Relaxed structures from a DFT study of these cases:
- a 2-atom Pt cluster on bare β-Mo2N(001)
- a single Pt adatom on bare β-Mo2N(001)
- a 3-atom Pt cluster on bare β-Mo2N(001)
- a 4-atom Pt cluster on bare β-Mo2N(001)
- a 5-atom Pt cluster on bare β-Mo2N(001)
- a 6-atom Pt cluster on bare β-Mo2N(001)

They can include metastable forms and reference structures, such as a clean host or a free molecule. Learned potentials proposed many of the starting structures, and made any amorphous part.

A slab (Mo64N32Pt5, net moment 0.1 μB), relaxed in r2SCAN+rVV10 with the first 48 atoms held:
101
Lattice="12.0144 0 0 0 12.0144 0 0 0 24.9" pbc="T T F"
Mo 3.004 0 2
Mo 9.011 0 2
Mo 0 3.004 2
Mo 6.007 3.004 2
Mo 3.004 6.007 2
Mo 9.011 6.007 2
Mo 0 9.011 2
Mo 6.007 9.011 2
N 4.505 1.502 2.11
N 10.513 1.502 2.11
N 1.502 4.505 2.11
N 7.509 4.505 2.11
N 4.505 7.509 2.11
N 10.513 7.509 2.11
N 1.502 10.513 2.11
N 7.509 10.513 2.11
Mo 0 0 2.221
Mo 6.007 0 2.221
Mo 3.004 3.004 2.221
Mo 9.011 3.004 2.221
Mo 0 6.007 2.221
Mo 6.007 6.007 2.221
Mo 3.004 9.011 2.221
Mo 9.011 9.011 2.221
Mo 1.502 1.502 3.975
Mo 7.509 1.502 3.975
Mo 4.505 4.505 3.975
Mo 10.513 4.505 3.975
Mo 1.502 7.509 3.975
Mo 7.509 7.509 3.975
Mo 4.505 10.513 3.975
Mo 10.513 10.513 3.975
N 3.004 0 4.085
N 9.011 0 4.085
N 0 3.004 4.085
N 6.007 3.004 4.085
N 3.004 6.007 4.085
N 9.011 6.007 4.085
N 0 9.011 4.085
N 6.007 9.011 4.085
Mo 4.505 1.502 4.196
Mo 10.513 1.502 4.196
Mo 1.502 4.505 4.196
Mo 7.509 4.505 4.196
Mo 4.505 7.509 4.196
Mo 10.513 7.509 4.196
Mo 1.502 10.513 4.196
Mo 7.509 10.513 4.196
Mo 6.008 6.007 5.868
Mo 0 0 6.149
N 1.504 1.505 6.07
N 7.515 1.495 6.094
N 4.507 4.509 6.069
N 10.517 4.495 6.092
N 1.494 7.516 6.093
N 7.506 7.506 6.068
N 4.496 10.517 6.093
N 10.508 10.508 6.07
Mo 6.007 0 6.169
Mo 5.936 2.926 6.234
Mo 3.008 3.011 6.19
Mo 9.056 2.958 6.206
Mo 2.922 5.935 6.235
Mo 12.013 6.006 6.163
Mo 9.088 6.078 6.234
Mo 9.005 9.005 6.192
Mo 2.955 9.057 6.204
Mo 6.078 9.09 6.234
Mo 9.028 0.017 6.305
Mo 11.996 2.987 6.305
Mo 0.018 9.028 6.304
Mo 2.987 11.997 6.305
N 6.008 6.011 7.839
Mo 7.507 4.505 7.945
Mo 4.508 7.509 7.941
Mo 1.478 1.478 8.047
Mo 10.523 1.492 7.979
Mo 1.492 10.524 7.978
Mo 10.539 10.537 8.048
Mo 4.613 1.593 8.053
Mo 7.432 1.665 8.111
Mo 4.378 4.379 8.087
Mo 1.595 4.618 8.053
Mo 10.343 4.579 8.11
Mo 1.67 7.44 8.109
Mo 10.419 7.4 8.055
Mo 7.633 7.633 8.084
Mo 4.578 10.35 8.111
Mo 7.4 10.418 8.055
N 6.007 -0.001 8.289
N 0.001 6.008 8.281
N 0.001 0 8.38
N 2.904 2.904 8.363
N 9.073 2.937 8.367
N 2.941 9.077 8.368
N 9.11 9.11 8.363
Pt 6.054 3.474 9.82
Pt 8.536 5.958 9.819
Pt 3.489 6.056 9.821
Pt 5.957 8.523 9.821
Pt 6.015 6.001 10.743

A slab (Mo64N32Pt5), relaxed in RPBE with the first 48 atoms held:
101
Lattice="12.0144 0 0 0 12.0144 0 0 0 24.9" pbc="T T F"
Mo 3.004 0 2
Mo 9.011 0 2
Mo 0 3.004 2
Mo 6.007 3.004 2
Mo 3.004 6.007 2
Mo 9.011 6.007 2
Mo 0 9.011 2
Mo 6.007 9.011 2
N 4.505 1.502 2.11
N 10.513 1.502 2.11
N 1.502 4.505 2.11
N 7.509 4.505 2.11
N 4.505 7.509 2.11
N 10.513 7.509 2.11
N 1.502 10.513 2.11
N 7.509 10.513 2.11
Mo 0 0 2.221
Mo 6.007 0 2.221
Mo 3.004 3.004 2.221
Mo 9.011 3.004 2.221
Mo 0 6.007 2.221
Mo 6.007 6.007 2.221
Mo 3.004 9.011 2.221
Mo 9.011 9.011 2.221
Mo 1.502 1.502 3.975
Mo 7.509 1.502 3.975
Mo 4.505 4.505 3.975
Mo 10.513 4.505 3.975
Mo 1.502 7.509 3.975
Mo 7.509 7.509 3.975
Mo 4.505 10.513 3.975
Mo 10.513 10.513 3.975
N 3.004 0 4.085
N 9.011 0 4.085
N 0 3.004 4.085
N 6.007 3.004 4.085
N 3.004 6.007 4.085
N 9.011 6.007 4.085
N 0 9.011 4.085
N 6.007 9.011 4.085
Mo 4.505 1.502 4.196
Mo 10.513 1.502 4.196
Mo 1.502 4.505 4.196
Mo 7.509 4.505 4.196
Mo 4.505 7.509 4.196
Mo 10.513 7.509 4.196
Mo 1.502 10.513 4.196
Mo 7.509 10.513 4.196
Mo 6.008 6.006 5.965
N 1.506 1.506 6.12
N 7.515 1.497 6.143
N 4.505 4.506 6.114
N 10.518 4.499 6.143
N 1.496 7.516 6.141
N 7.509 7.509 6.113
N 4.5 10.519 6.141
N 10.509 10.509 6.12
Mo 0 -0.001 6.216
Mo 6.008 0 6.273
Mo 5.96 2.945 6.284
Mo 3.012 3.014 6.262
Mo 9.034 2.978 6.272
Mo -0.001 6.008 6.273
Mo 2.941 5.959 6.285
Mo 9.069 6.054 6.282
Mo 2.979 9.036 6.268
Mo 9.001 9.002 6.262
Mo 6.055 9.072 6.283
Mo 9.025 0.014 6.353
Mo 11.998 2.988 6.353
Mo 0.017 9.027 6.353
Mo 2.986 11.997 6.352
N 6.006 6.007 7.965
Mo 1.475 1.476 8.12
Mo 10.521 1.494 8.068
Mo 4.597 1.588 8.148
Mo 7.51 4.505 8.08
Mo 1.588 4.598 8.147
Mo 10.43 7.417 8.147
Mo 4.503 7.513 8.078
Mo 7.418 10.428 8.146
Mo 1.494 10.521 8.066
Mo 10.539 10.54 8.12
Mo 7.433 1.638 8.186
Mo 4.396 4.397 8.168
Mo 10.378 4.584 8.186
Mo 1.632 7.435 8.184
Mo 7.619 7.619 8.167
Mo 4.582 10.382 8.184
N 0.002 6.008 8.431
N 6.008 12.012 8.43
N 0.001 -0.001 8.492
N 2.913 2.913 8.459
N 9.079 2.937 8.461
N 2.938 9.078 8.459
N 9.101 9.101 8.458
Pt 6.027 3.418 9.963
Pt 3.427 6.028 9.963
Pt 8.596 5.987 9.961
Pt 5.986 8.587 9.962
Pt 6.011 6.006 10.906

A slab (Mo64N32Pt6), relaxed in PBEsol with the first 48 atoms held:
102
Lattice="12.0144 0 0 0 12.0144 0 0 0 24.9" pbc="T T F"
Mo 3.004 0 2
Mo 9.011 0 2
Mo 0 3.004 2
Mo 6.007 3.004 2
Mo 3.004 6.007 2
Mo 9.011 6.007 2
Mo 0 9.011 2
Mo 6.007 9.011 2
N 4.505 1.502 2.11
N 10.513 1.502 2.11
N 1.502 4.505 2.11
N 7.509 4.505 2.11
N 4.505 7.509 2.11
N 10.513 7.509 2.11
N 1.502 10.513 2.11
N 7.509 10.513 2.11
Mo 0 0 2.221
Mo 6.007 0 2.221
Mo 3.004 3.004 2.221
Mo 9.011 3.004 2.221
Mo 0 6.007 2.221
Mo 6.007 6.007 2.221
Mo 3.004 9.011 2.221
Mo 9.011 9.011 2.221
Mo 1.502 1.502 3.975
Mo 7.509 1.502 3.975
Mo 4.505 4.505 3.975
Mo 10.513 4.505 3.975
Mo 1.502 7.509 3.975
Mo 7.509 7.509 3.975
Mo 4.505 10.513 3.975
Mo 10.513 10.513 3.975
N 3.004 0 4.085
N 9.011 0 4.085
N 0 3.004 4.085
N 6.007 3.004 4.085
N 3.004 6.007 4.085
N 9.011 6.007 4.085
N 0 9.011 4.085
N 6.007 9.011 4.085
Mo 4.505 1.502 4.196
Mo 10.513 1.502 4.196
Mo 1.502 4.505 4.196
Mo 7.509 4.505 4.196
Mo 4.505 7.509 4.196
Mo 10.513 7.509 4.196
Mo 1.502 10.513 4.196
Mo 7.509 10.513 4.196
N 7.513 1.506 6.048
Mo 0.001 6.006 5.957
N 4.501 10.509 6.048
Mo 0 0 6.098
Mo 6.005 0.002 6.136
N 1.514 1.497 6.057
N 4.51 4.493 6.057
N 10.518 4.509 6.071
Mo 6.007 6.007 6.098
N 1.498 7.504 6.071
N 7.505 7.521 6.056
N 10.501 10.517 6.056
Mo 3.047 0.033 6.247
Mo 3.024 2.983 6.162
Mo 5.975 2.96 6.247
Mo 9.023 3.018 6.16
Mo 11.994 2.968 6.219
Mo 3.039 6.028 6.219
Mo 8.973 5.985 6.218
Mo 0.022 9.049 6.218
Mo 2.99 8.998 6.16
Mo 8.989 9.033 6.16
Mo 6.041 9.054 6.246
Mo 8.968 11.981 6.246
Mo 4.511 1.497 7.955
Mo 7.494 1.48 8.014
Mo 10.544 1.488 7.99
Mo 7.499 4.543 7.989
N 0.003 6.005 7.965
Mo 4.519 7.477 7.99
Mo 1.465 10.523 7.989
Mo 4.527 10.528 8.014
Mo 7.506 10.516 7.955
Mo 1.476 1.602 8.055
Mo 10.382 4.382 8.078
Mo 4.405 4.532 8.055
Mo 1.436 4.571 8.118
Mo 10.583 7.439 8.117
Mo 7.609 7.479 8.055
Mo 1.625 7.639 8.078
Mo 10.542 10.413 8.055
N 0 0 8.193
N 6.007 6.007 8.194
N 6.008 -0.001 8.322
N 3.06 2.948 8.295
N 8.928 2.923 8.294
N 3.084 9.094 8.294
N 8.956 9.065 8.292
Pt 11.944 2.982 9.697
Pt 8.991 5.949 9.703
Pt 3.026 6.078 9.697
Pt 0.059 9.031 9.703
Pt 0.901 5.106 10.673
Pt 11.138 6.884 10.666

A slab (Mo64N32Pt6), relaxed in PBEsol with the first 48 atoms held:
102
Lattice="12.0144 0 0 0 12.0144 0 0 0 24.9" pbc="T T F"
Mo 3.004 0 2
Mo 9.011 0 2
Mo 0 3.004 2
Mo 6.007 3.004 2
Mo 3.004 6.007 2
Mo 9.011 6.007 2
Mo 0 9.011 2
Mo 6.007 9.011 2
N 4.505 1.502 2.11
N 10.513 1.502 2.11
N 1.502 4.505 2.11
N 7.509 4.505 2.11
N 4.505 7.509 2.11
N 10.513 7.509 2.11
N 1.502 10.513 2.11
N 7.509 10.513 2.11
Mo 0 0 2.221
Mo 6.007 0 2.221
Mo 3.004 3.004 2.221
Mo 9.011 3.004 2.221
Mo 0 6.007 2.221
Mo 6.007 6.007 2.221
Mo 3.004 9.011 2.221
Mo 9.011 9.011 2.221
Mo 1.502 1.502 3.975
Mo 7.509 1.502 3.975
Mo 4.505 4.505 3.975
Mo 10.513 4.505 3.975
Mo 1.502 7.509 3.975
Mo 7.509 7.509 3.975
Mo 4.505 10.513 3.975
Mo 10.513 10.513 3.975
N 3.004 0 4.085
N 9.011 0 4.085
N 0 3.004 4.085
N 6.007 3.004 4.085
N 3.004 6.007 4.085
N 9.011 6.007 4.085
N 0 9.011 4.085
N 6.007 9.011 4.085
Mo 4.505 1.502 4.196
Mo 10.513 1.502 4.196
Mo 1.502 4.505 4.196
Mo 7.509 4.505 4.196
Mo 4.505 7.509 4.196
Mo 10.513 7.509 4.196
Mo 1.502 10.513 4.196
Mo 7.509 10.513 4.196
Mo 6.007 0 5.829
Mo 0 0 5.98
N 1.488 1.514 6.068
N 7.518 1.497 6.068
N 4.505 4.502 6.083
N 10.51 4.513 6.05
Mo 0 6.007 6.133
N 1.505 7.501 6.05
N 7.51 7.512 6.082
N 4.497 10.517 6.068
N 10.527 10.501 6.067
Mo 9.073 0.044 6.219
Mo 2.977 3.039 6.184
Mo 6.064 3.033 6.234
Mo 9 3.022 6.157
Mo 6.007 6.007 6.161
Mo 3.014 8.992 6.157
Mo 5.95 8.982 6.234
Mo 9.038 8.975 6.184
Mo 2.942 11.971 6.219
Mo 0.04 3.028 6.262
Mo 2.991 5.986 6.274
Mo 9.024 6.029 6.274
Mo 11.974 8.986 6.261
N 6.007 0 7.776
Mo 4.526 1.466 7.938
Mo 7.489 10.549 7.937
N 0.001 0 8.008
Mo 10.472 1.427 7.968
Mo 7.415 4.424 8.028
Mo 1.487 4.513 7.959
Mo 10.539 4.502 8.015
Mo 1.477 7.512 8.015
Mo 10.528 7.501 7.958
Mo 4.6 7.59 8.028
Mo 1.543 10.587 7.968
Mo 1.68 1.494 8.098
Mo 7.637 1.605 8.085
Mo 4.586 4.358 8.087
Mo 7.429 7.657 8.087
Mo 4.378 10.409 8.085
Mo 10.336 10.519 8.098
N 2.976 3.075 8.336
N 9.084 3.08 8.312
N 0 6.007 8.325
N 6.008 6.007 8.267
N 2.931 8.934 8.312
N 9.039 8.939 8.335
Pt 5.975 2.549 9.786
Pt 6.04 9.466 9.785
Pt 9.856 0.046 10.051
Pt 2.162 11.967 10.05
Pt 4.698 0.002 10.161
Pt 7.32 12.013 10.161

A slab (Mo64N32Pt6), relaxed in PBEsol with the first 48 atoms held:
102
Lattice="12.0144 0 0 0 12.0144 0 0 0 24.9" pbc="T T F"
Mo 3.004 0 2
Mo 9.011 0 2
Mo 0 3.004 2
Mo 6.007 3.004 2
Mo 3.004 6.007 2
Mo 9.011 6.007 2
Mo 0 9.011 2
Mo 6.007 9.011 2
N 4.505 1.502 2.11
N 10.513 1.502 2.11
N 1.502 4.505 2.11
N 7.509 4.505 2.11
N 4.505 7.509 2.11
N 10.513 7.509 2.11
N 1.502 10.513 2.11
N 7.509 10.513 2.11
Mo 0 0 2.221
Mo 6.007 0 2.221
Mo 3.004 3.004 2.221
Mo 9.011 3.004 2.221
Mo 0 6.007 2.221
Mo 6.007 6.007 2.221
Mo 3.004 9.011 2.221
Mo 9.011 9.011 2.221
Mo 1.502 1.502 3.975
Mo 7.509 1.502 3.975
Mo 4.505 4.505 3.975
Mo 10.513 4.505 3.975
Mo 1.502 7.509 3.975
Mo 7.509 7.509 3.975
Mo 4.505 10.513 3.975
Mo 10.513 10.513 3.975
N 3.004 0 4.085
N 9.011 0 4.085
N 0 3.004 4.085
N 6.007 3.004 4.085
N 3.004 6.007 4.085
N 9.011 6.007 4.085
N 0 9.011 4.085
N 6.007 9.011 4.085
Mo 4.505 1.502 4.196
Mo 10.513 1.502 4.196
Mo 1.502 4.505 4.196
Mo 7.509 4.505 4.196
Mo 4.505 7.509 4.196
Mo 10.513 7.509 4.196
Mo 1.502 10.513 4.196
Mo 7.509 10.513 4.196
N 1.506 1.506 6.043
N 10.52 4.495 6.049
Mo 6.009 6.008 5.961
N 4.495 10.52 6.049
N 10.508 10.508 6.043
Mo -0.001 0 6.129
Mo 6.007 0.001 6.128
N 7.519 1.494 6.05
N 4.509 4.509 6.078
Mo 0 6.007 6.127
N 1.494 7.519 6.05
N 7.506 7.506 6.079
Mo 9.044 0.009 6.246
Mo 3.026 3.026 6.172
Mo 5.981 2.957 6.223
Mo 9.039 2.975 6.152
Mo 12.006 2.971 6.246
Mo 2.956 5.98 6.223
Mo 9.06 6.035 6.225
Mo 0.01 9.044 6.247
Mo 2.975 9.039 6.152
Mo 8.987 8.988 6.174
Mo 6.036 9.06 6.225
Mo 2.971 12.006 6.246
Mo 10.528 1.486 7.946
Mo 1.485 10.528 7.946
Mo 1.502 1.501 8.009
Mo 4.592 1.58 8.014
Mo 7.53 4.483 7.997
Mo 1.581 4.593 8.014
N 6.006 6.007 7.96
Mo 10.434 7.424 8.015
Mo 4.481 7.53 7.998
Mo 7.423 10.434 8.015
Mo 10.513 10.511 8.009
Mo 7.484 1.541 8.052
Mo 4.461 4.462 8.131
Mo 10.476 4.527 8.052
Mo 1.544 7.484 8.052
Mo 7.548 7.546 8.138
Mo 4.528 10.476 8.052
N 6.007 0 8.233
N 0 6.008 8.232
N -0.001 -0.001 8.316
N 2.948 2.948 8.306
N 9.075 2.938 8.277
N 2.938 9.076 8.277
N 9.064 9.064 8.307
Pt 6.066 3.059 9.716
Pt 8.968 5.941 9.717
Pt 3.06 6.066 9.717
Pt 5.941 8.966 9.716
Pt 5.141 5.141 10.781
Pt 6.905 6.904 10.784

A slab (Mo64N32Pt6), relaxed in PBEsol with the first 48 atoms held:
102
Lattice="12.0144 0 0 0 12.0144 0 0 0 24.9" pbc="T T F"
Mo 3.004 0 2
Mo 9.011 0 2
Mo 0 3.004 2
Mo 6.007 3.004 2
Mo 3.004 6.007 2
Mo 9.011 6.007 2
Mo 0 9.011 2
Mo 6.007 9.011 2
N 4.505 1.502 2.11
N 10.513 1.502 2.11
N 1.502 4.505 2.11
N 7.509 4.505 2.11
N 4.505 7.509 2.11
N 10.513 7.509 2.11
N 1.502 10.513 2.11
N 7.509 10.513 2.11
Mo 0 0 2.221
Mo 6.007 0 2.221
Mo 3.004 3.004 2.221
Mo 9.011 3.004 2.221
Mo 0 6.007 2.221
Mo 6.007 6.007 2.221
Mo 3.004 9.011 2.221
Mo 9.011 9.011 2.221
Mo 1.502 1.502 3.975
Mo 7.509 1.502 3.975
Mo 4.505 4.505 3.975
Mo 10.513 4.505 3.975
Mo 1.502 7.509 3.975
Mo 7.509 7.509 3.975
Mo 4.505 10.513 3.975
Mo 10.513 10.513 3.975
N 3.004 0 4.085
N 9.011 0 4.085
N 0 3.004 4.085
N 6.007 3.004 4.085
N 3.004 6.007 4.085
N 9.011 6.007 4.085
N 0 9.011 4.085
N 6.007 9.011 4.085
Mo 4.505 1.502 4.196
Mo 10.513 1.502 4.196
Mo 1.502 4.505 4.196
Mo 7.509 4.505 4.196
Mo 4.505 7.509 4.196
Mo 10.513 7.509 4.196
Mo 1.502 10.513 4.196
Mo 7.509 10.513 4.196
Mo 6.004 0.003 5.949
Mo 0 0 6.141
N 1.497 1.511 6.062
N 7.51 1.496 6.079
Mo 2.956 3.052 6.149
N 4.496 4.511 6.062
N 10.511 4.501 6.051
Mo 0.003 6.004 6.127
Mo 6.007 6.008 6.141
N 1.506 7.511 6.051
N 7.522 7.501 6.062
N 4.511 10.511 6.079
N 10.52 10.5 6.062
Mo 9.065 0.043 6.214
Mo 6.054 3.048 6.212
Mo 9.008 2.993 6.172
Mo 3.014 9.014 6.172
Mo 5.964 8.957 6.214
Mo 9.047 8.975 6.163
Mo 2.959 11.967 6.212
Mo 0.033 3.042 6.251
Mo 2.965 5.974 6.251
Mo 9.038 6.026 6.255
Mo 11.995 8.984 6.255
N 6.015 12.008 7.948
Mo 10.439 1.416 8.026
Mo 4.475 1.533 8.014
Mo 7.423 4.437 8.017
Mo 1.494 4.513 7.957
Mo 10.527 4.526 8.015
Mo 1.482 7.495 8.015
Mo 10.528 7.494 7.95
Mo 4.591 7.583 8.026
Mo 7.543 10.478 7.981
Mo 1.57 10.599 8.017
Mo 1.627 1.427 8.062
Mo 7.649 1.624 8.087
Mo 4.581 4.38 8.062
Mo 7.436 7.623 8.065
Mo 4.383 10.373 8.087
Mo 10.399 10.585 8.065
N 0 0.004 8.25
N 2.935 3.073 8.297
N 9.1 3.094 8.329
N 0.003 6.004 8.324
N 6.004 6.007 8.251
N 2.914 8.922 8.329
N 9.09 8.931 8.293
Pt 3.201 0.02 9.754
Pt 5.988 2.806 9.755
Pt 6.102 9.191 9.772
Pt 8.831 11.92 9.772
Pt 5.924 0.083 10.041
Pt 7.417 10.605 11.448

A slab (Mo64N32Pt6, net moment 0.1 μB), relaxed in r2SCAN+rVV10 with the first 48 atoms held:
102
Lattice="12.0144 0 0 0 12.0144 0 0 0 24.9" pbc="T T F"
Mo 3.004 0 2
Mo 9.011 0 2
Mo 0 3.004 2
Mo 6.007 3.004 2
Mo 3.004 6.007 2
Mo 9.011 6.007 2
Mo 0 9.011 2
Mo 6.007 9.011 2
N 4.505 1.502 2.11
N 10.513 1.502 2.11
N 1.502 4.505 2.11
N 7.509 4.505 2.11
N 4.505 7.509 2.11
N 10.513 7.509 2.11
N 1.502 10.513 2.11
N 7.509 10.513 2.11
Mo 0 0 2.221
Mo 6.007 0 2.221
Mo 3.004 3.004 2.221
Mo 9.011 3.004 2.221
Mo 0 6.007 2.221
Mo 6.007 6.007 2.221
Mo 3.004 9.011 2.221
Mo 9.011 9.011 2.221
Mo 1.502 1.502 3.975
Mo 7.509 1.502 3.975
Mo 4.505 4.505 3.975
Mo 10.513 4.505 3.975
Mo 1.502 7.509 3.975
Mo 7.509 7.509 3.975
Mo 4.505 10.513 3.975
Mo 10.513 10.513 3.975
N 3.004 0 4.085
N 9.011 0 4.085
N 0 3.004 4.085
N 6.007 3.004 4.085
N 3.004 6.007 4.085
N 9.011 6.007 4.085
N 0 9.011 4.085
N 6.007 9.011 4.085
Mo 4.505 1.502 4.196
Mo 10.513 1.502 4.196
Mo 1.502 4.505 4.196
Mo 7.509 4.505 4.196
Mo 4.505 7.509 4.196
Mo 10.513 7.509 4.196
Mo 1.502 10.513 4.196
Mo 7.509 10.513 4.196
Mo 6.006 -0.001 5.828
Mo 0 12.013 5.949
N 1.482 1.507 6.097
N 7.511 1.494 6.087
N 4.501 4.501 6.099
N 10.508 4.508 6.066
Mo 0.001 6.007 6.149
N 1.505 7.504 6.067
N 7.512 7.512 6.099
N 4.501 10.518 6.086
N 10.53 10.504 6.096
Mo 9.083 0.055 6.248
Mo 2.974 3.047 6.21
Mo 8.997 3.021 6.176
Mo 6.007 6.007 6.153
Mo 3.017 8.993 6.177
Mo 9.04 8.967 6.21
Mo 2.928 11.958 6.248
Mo 0.046 3.031 6.297
Mo 6.075 3.043 6.262
Mo 2.986 5.987 6.309
Mo 9.027 6.027 6.308
Mo 5.938 8.969 6.263
Mo 11.969 8.983 6.298
N 6.007 -0.001 7.783
N 0 0 7.994
Mo 10.477 1.414 7.981
Mo 4.529 1.461 7.961
Mo 7.409 4.423 8.048
Mo 1.487 4.516 7.984
Mo 10.54 4.505 8.044
Mo 1.475 7.511 8.045
Mo 10.529 7.5 7.984
Mo 4.606 7.593 8.048
Mo 1.538 10.601 7.981
Mo 7.486 10.553 7.961
Mo 1.712 1.496 8.141
Mo 7.649 1.615 8.113
Mo 4.589 4.346 8.118
Mo 7.426 7.67 8.119
Mo 4.368 10.401 8.114
Mo 10.304 10.519 8.14
N 6.008 6.007 8.273
N 2.979 3.088 8.392
N 9.099 3.089 8.359
N 0 6.008 8.374
N 2.916 8.926 8.36
N 9.036 8.927 8.393
Pt 5.977 2.556 9.823
Pt 6.038 9.459 9.825
Pt 9.88 0.04 10.103
Pt 2.135 11.977 10.105
Pt 4.684 0.003 10.201
Pt 7.33 0 10.201

A slab (Mo64N32Pt6), relaxed in RPBE with the first 48 atoms held:
102
Lattice="12.0144 0 0 0 12.0144 0 0 0 24.9" pbc="T T F"
Mo 3.004 0 2
Mo 9.011 0 2
Mo 0 3.004 2
Mo 6.007 3.004 2
Mo 3.004 6.007 2
Mo 9.011 6.007 2
Mo 0 9.011 2
Mo 6.007 9.011 2
N 4.505 1.502 2.11
N 10.513 1.502 2.11
N 1.502 4.505 2.11
N 7.509 4.505 2.11
N 4.505 7.509 2.11
N 10.513 7.509 2.11
N 1.502 10.513 2.11
N 7.509 10.513 2.11
Mo 0 0 2.221
Mo 6.007 0 2.221
Mo 3.004 3.004 2.221
Mo 9.011 3.004 2.221
Mo 0 6.007 2.221
Mo 6.007 6.007 2.221
Mo 3.004 9.011 2.221
Mo 9.011 9.011 2.221
Mo 1.502 1.502 3.975
Mo 7.509 1.502 3.975
Mo 4.505 4.505 3.975
Mo 10.513 4.505 3.975
Mo 1.502 7.509 3.975
Mo 7.509 7.509 3.975
Mo 4.505 10.513 3.975
Mo 10.513 10.513 3.975
N 3.004 0 4.085
N 9.011 0 4.085
N 0 3.004 4.085
N 6.007 3.004 4.085
N 3.004 6.007 4.085
N 9.011 6.007 4.085
N 0 9.011 4.085
N 6.007 9.011 4.085
Mo 4.505 1.502 4.196
Mo 10.513 1.502 4.196
Mo 1.502 4.505 4.196
Mo 7.509 4.505 4.196
Mo 4.505 7.509 4.196
Mo 10.513 7.509 4.196
Mo 1.502 10.513 4.196
Mo 7.509 10.513 4.196
Mo 6.007 0 5.915
Mo 0 0 6.031
N 1.491 1.514 6.127
N 7.514 1.497 6.132
N 4.505 4.5 6.149
N 10.508 4.508 6.115
N 1.507 7.506 6.115
N 7.51 7.514 6.148
N 4.501 10.517 6.132
N 10.524 10.501 6.127
Mo 0 6.007 6.218
Mo 9.071 0.04 6.297
Mo 0.033 3.022 6.347
Mo 2.989 3.026 6.279
Mo 6.053 3.029 6.314
Mo 8.995 3.015 6.253
Mo 6.007 6.007 6.26
Mo 3.02 9 6.252
Mo 5.962 8.985 6.314
Mo 9.026 8.988 6.278
Mo 11.982 8.992 6.346
Mo 2.943 11.974 6.297
Mo 2.987 5.988 6.357
Mo 9.028 6.026 6.357
N 6.008 -0.001 7.897
N 0 -0.001 8.089
Mo 10.472 1.417 8.081
Mo 4.525 1.47 8.079
Mo 7.423 4.425 8.146
Mo 1.491 4.515 8.071
Mo 10.537 4.509 8.116
Mo 1.477 7.505 8.116
Mo 10.524 7.499 8.07
Mo 4.591 7.588 8.146
Mo 7.49 10.544 8.079
Mo 1.543 10.597 8.081
Mo 1.675 1.49 8.208
Mo 7.624 1.595 8.194
Mo 4.584 4.373 8.195
Mo 7.431 7.64 8.195
Mo 4.391 10.419 8.195
Mo 10.339 10.524 8.208
N 6.007 6.007 8.413
N 2.971 3.081 8.486
N 9.092 3.077 8.459
N 0 6.007 8.487
N 2.923 8.936 8.459
N 9.043 8.933 8.486
Pt 5.997 2.614 9.959
Pt 6.019 9.399 9.959
Pt 9.939 0.022 10.255
Pt 2.073 11.992 10.256
Pt 4.66 0.003 10.359
Pt 7.352 12.01 10.36

A slab (Mo64N32Pt6, net moment 0.3 μB), relaxed in r2SCAN+rVV10 with the first 48 atoms held:
102
Lattice="12.0144 0 0 0 12.0144 0 0 0 24.9" pbc="T T F"
Mo 3.004 0 2
Mo 9.011 0 2
Mo 0 3.004 2
Mo 6.007 3.004 2
Mo 3.004 6.007 2
Mo 9.011 6.007 2
Mo 0 9.011 2
Mo 6.007 9.011 2
N 4.505 1.502 2.11
N 10.513 1.502 2.11
N 1.502 4.505 2.11
N 7.509 4.505 2.11
N 4.505 7.509 2.11
N 10.513 7.509 2.11
N 1.502 10.513 2.11
N 7.509 10.513 2.11
Mo 0 0 2.221
Mo 6.007 0 2.221
Mo 3.004 3.004 2.221
Mo 9.011 3.004 2.221
Mo 0 6.007 2.221
Mo 6.007 6.007 2.221
Mo 3.004 9.011 2.221
Mo 9.011 9.011 2.221
Mo 1.502 1.502 3.975
Mo 7.509 1.502 3.975
Mo 4.505 4.505 3.975
Mo 10.513 4.505 3.975
Mo 1.502 7.509 3.975
Mo 7.509 7.509 3.975
Mo 4.505 10.513 3.975
Mo 10.513 10.513 3.975
N 3.004 0 4.085
N 9.011 0 4.085
N 0 3.004 4.085
N 6.007 3.004 4.085
N 3.004 6.007 4.085
N 9.011 6.007 4.085
N 0 9.011 4.085
N 6.007 9.011 4.085
Mo 4.505 1.502 4.196
Mo 10.513 1.502 4.196
Mo 1.502 4.505 4.196
Mo 7.509 4.505 4.196
Mo 4.505 7.509 4.196
Mo 10.513 7.509 4.196
Mo 1.502 10.513 4.196
Mo 7.509 10.513 4.196
Mo 6.005 0.002 5.936
Mo -0.001 0.002 6.124
N 1.499 1.511 6.078
N 7.504 1.491 6.096
N 4.494 4.506 6.077
N 10.506 4.497 6.068
Mo 0.001 6.006 6.143
Mo 6.004 6.008 6.124
N 1.508 7.513 6.067
N 7.521 7.504 6.079
N 4.514 10.515 6.096
N 10.516 10.499 6.078
Mo 9.078 0.059 6.241
Mo 9.006 2.989 6.191
Mo 2.948 3.058 6.183
Mo 6.071 3.062 6.24
Mo 5.945 8.941 6.242
Mo 3.019 9.016 6.191
Mo 9.056 8.966 6.201
Mo 2.943 11.95 6.24
Mo 0.04 3.048 6.281
Mo 2.958 5.967 6.281
Mo 9.044 6.034 6.286
Mo 11.988 8.977 6.287
N 6.013 12.003 7.949
Mo 10.435 1.405 8.043
Mo 4.483 1.523 8.038
Mo 7.412 4.432 8.03
Mo 1.495 4.514 7.985
Mo 10.534 4.529 8.043
Mo 1.479 7.489 8.043
Mo 10.529 7.494 7.98
Mo 4.604 7.589 8.043
Mo 7.532 10.489 8.007
Mo 1.576 10.611 8.03
Mo 1.656 1.425 8.093
Mo 7.665 1.638 8.114
Mo 4.582 4.353 8.092
Mo 7.439 7.66 8.098
Mo 4.371 10.359 8.114
Mo 10.362 10.582 8.097
N -0.001 0.003 8.245
N 6.005 6.009 8.245
N 2.931 3.077 8.358
N 9.116 3.111 8.376
N 0.004 6.004 8.374
N 2.897 8.907 8.376
N 9.094 8.928 8.357
Pt 3.214 0.018 9.81
Pt 5.991 2.795 9.807
Pt 6.1 9.197 9.826
Pt 8.826 11.922 9.825
Pt 5.935 0.075 10.1
Pt 7.418 10.607 11.524
